Relaxed structures: Ti5Ru6Zn

One point defect at a time was put into Ti5Ru6Zn: Zn-on-Ti antisite (site 1 of 3); Ru vacancy (next to 6 Ru, 6 Ti and 2 Zn); Zn-on-Ru antisite (next to 6 Ru, 6 Ti and 2 Zn). The perfect cell has 24 atoms. Its lattice was held, and the atoms relaxed.

Ti5Ru6Zn (Immm), relaxed in r2SCAN:
{"group": "Immm", "cell": {"a": 4.315, "b": 6.128, "c": 12.889}, "sites": [["Ru", "4h", 0, 0.2575, 0.5], ["Ru", "8l", 0, 0.2475, 0.1687], ["Ti", "2a", 0, 0, 0], ["Ti", "4i", 0, 0, 0.3412], ["Ti", "4j", 0, 0.5, 0.3313], ["Zn", "2d", 0, 0.5, 0]]}

Ti5Ru6Zn (Immm), relaxed in PBEsol:
{"group": "Immm", "cell": {"a": 4.288, "b": 6.093, "c": 12.811}, "sites": [["Ru", "4h", 0, 0.2577, 0.5], ["Ru", "8l", 0, 0.2474, 0.1687], ["Ti", "2a", 0, 0, 0], ["Ti", "4i", 0, 0, 0.3414], ["Ti", "4j", 0, 0.5, 0.3312], ["Zn", "2d", 0, 0.5, 0]]}

A neutral Zn-on-Ti antisite (site 1 of 3) in Ti5Ru6Zn (Immm), 24-atom cell, relaxed in r2SCAN:
{"group": "C2/m", "cell": {"a": 7.495, "b": 12.889, "c": 7.495, "beta": 109.69}, "sites": [["Ru", "4i", 0.1258, 0, 0.3715], ["Ru", "4i", 0.1286, 0.5, 0.8735], ["Ru", "8j", 0.1232, 0.3312, 0.3767], ["Ru", "8j", 0.1266, 0.1691, 0.8736], ["Ti", "2d", 0, 0.5, 0.5], ["Ti", "4g", 0, 0.3405, 0], ["Ti", "4h", 0, 0.1615, 0.5], ["Ti", "8j", 0.2451, 0.166, 0.2449], ["Zn", "2a", 0, 0, 0], ["Zn", "4i", 0.2474, 0.5, 0.2532]]}

A neutral Zn-on-Ti antisite (site 1 of 3) in Ti5Ru6Zn (Immm), 24-atom cell, relaxed in PBEsol:
{"group": "C2/m", "cell": {"a": 7.45, "b": 12.811, "c": 7.45, "beta": 109.72}, "sites": [["Ru", "4i", 0.126, 0, 0.3715], ["Ru", "4i", 0.1286, 0.5, 0.8734], ["Ru", "8j", 0.1231, 0.3311, 0.3767], ["Ru", "8j", 0.1267, 0.1692, 0.8736], ["Ti", "2d", 0, 0.5, 0.5], ["Ti", "4g", 0, 0.3406, 0], ["Ti", "4h", 0, 0.1613, 0.5], ["Ti", "8j", 0.2449, 0.166, 0.2449], ["Zn", "2a", 0, 0, 0], ["Zn", "4i", 0.2473, 0.5, 0.2531]]}

A neutral Ru vacancy (next to 6 Ru, 6 Ti and 2 Zn) in Ti5Ru6Zn (Immm), 24-atom cell, relaxed in r2SCAN:
23
Lattice="-2.1576 -3.0638 6.4443 2.1576 3.0638 6.4443 -4.3151 6.1277 0" pbc="T T T"
Ti -2.161 3.109 1.971
Ru -0.005 1.526 2.14
Ru -4.319 4.607 2.195
Ru -2.157 1.564 4.242
Ti -4.308 3.046 4.265
Ti -0.003 3.075 4.264
Ru -2.155 4.589 4.292
Ti -4.316 6.119 4.406
Zn -2.197 0.05 6.444
Ru 0 1.566 6.444
Ti -6.414 2.997 6.444
Ti -2.205 3.016 6.444
Ru -4.319 4.521 6.444
Ru 0.004 4.5 6.444
Zn -2.117 6.159 6.444
Ti -4.316 6.119 8.483
Ru -2.157 1.564 8.647
Ti -4.308 3.046 8.623
Ti -0.003 3.075 8.624
Ru -2.155 4.589 8.597
Ru -0.005 1.526 10.749
Ru -4.319 4.607 10.694
Ti -2.161 3.109 10.918

A neutral Ru vacancy (next to 6 Ru, 6 Ti and 2 Zn) in Ti5Ru6Zn (Immm), 24-atom cell, relaxed in PBEsol:
23
Lattice="-2.1441 -3.0463 6.4054 2.1441 3.0463 6.4054 -4.2881 6.0925 0" pbc="T T T"
Ti -2.146 3.095 1.947
Ru -0.006 1.516 2.122
Ru -4.294 4.581 2.186
Ru -2.141 1.557 4.211
Ti -4.281 3.028 4.238
Ti -0.003 3.057 4.237
Ru -2.141 4.563 4.267
Ti -4.29 6.085 4.381
Zn -2.19 0.056 6.405
Ru 0.001 1.557 6.405
Ti -6.368 2.972 6.405
Ti -2.198 2.991 6.405
Ru -4.292 4.498 6.405
Ru 0.003 4.468 6.405
Zn -2.097 6.128 6.405
Ti -4.29 6.085 8.43
Ru -2.141 4.563 8.544
Ru -2.141 1.557 8.6
Ti -4.281 3.028 8.573
Ti -0.003 3.057 8.574
Ru -4.294 4.581 10.625
Ru -0.006 1.516 10.689
Ti -2.146 3.095 10.864

A neutral Zn-on-Ru antisite (next to 6 Ru, 6 Ti and 2 Zn) in Ti5Ru6Zn (Immm), 24-atom cell, relaxed in r2SCAN:
24
Lattice="-2.1576 -3.0638 6.4443 2.1576 3.0638 6.4443 -4.3151 6.1277 0" pbc="T T T"
Ti -2.162 3.027 2.125
Ru -0.003 1.522 2.184
Ru -4.299 4.621 2.166
Ti -4.327 3.076 4.24
Ru -2.176 1.554 4.281
Ti 0.011 3.057 4.269
Ru -2.156 4.581 4.28
Ti -4.312 6.124 4.406
Zn -2.153 0 6.444
Zn -4.313 1.541 6.444
Ru 0 1.581 6.444
Ti -2.12 3.112 6.444
Ti 2.126 3.104 6.444
Ru -4.319 4.504 6.444
Ru 0.005 4.555 6.444
Zn -2.158 6.136 6.444
Ti -4.312 6.124 8.483
Ru -2.176 1.554 8.608
Ti -4.327 3.076 8.649
Ti 0.011 3.057 8.619
Ru -2.156 4.581 8.608
Ru -0.003 1.522 10.705
Ru -4.299 4.621 10.723
Ti -2.162 3.027 10.764

A neutral Zn-on-Ru antisite (next to 6 Ru, 6 Ti and 2 Zn) in Ti5Ru6Zn (Immm), 24-atom cell, relaxed in PBEsol:
24
Lattice="-2.1441 -3.0463 6.4054 2.1441 3.0463 6.4054 -4.2881 6.0925 0" pbc="T T T"
Ti -2.149 3.01 2.108
Ru -0.004 1.513 2.168
Ru -4.273 4.594 2.154
Ti 0.011 3.04 4.243
Ti -4.3 3.058 4.215
Ru -2.162 1.545 4.255
Ru -2.142 4.555 4.256
Ti -4.285 6.091 4.379
Zn -2.141 0.001 6.405
Zn -4.284 1.534 6.405
Ru -0.001 1.57 6.405
Ti -2.109 3.091 6.405
Ti 2.116 3.083 6.405
Ru -4.291 4.481 6.405
Ru 0.004 4.527 6.405
Zn -2.142 6.104 6.405
Ti -4.285 6.091 8.432
Ru -2.162 1.545 8.556
Ti 0.011 3.04 8.568
Ti -4.3 3.058 8.596
Ru -2.142 4.555 8.555
Ru -0.004 1.513 10.643
Ti -2.149 3.01 10.703
Ru -4.273 4.594 10.657
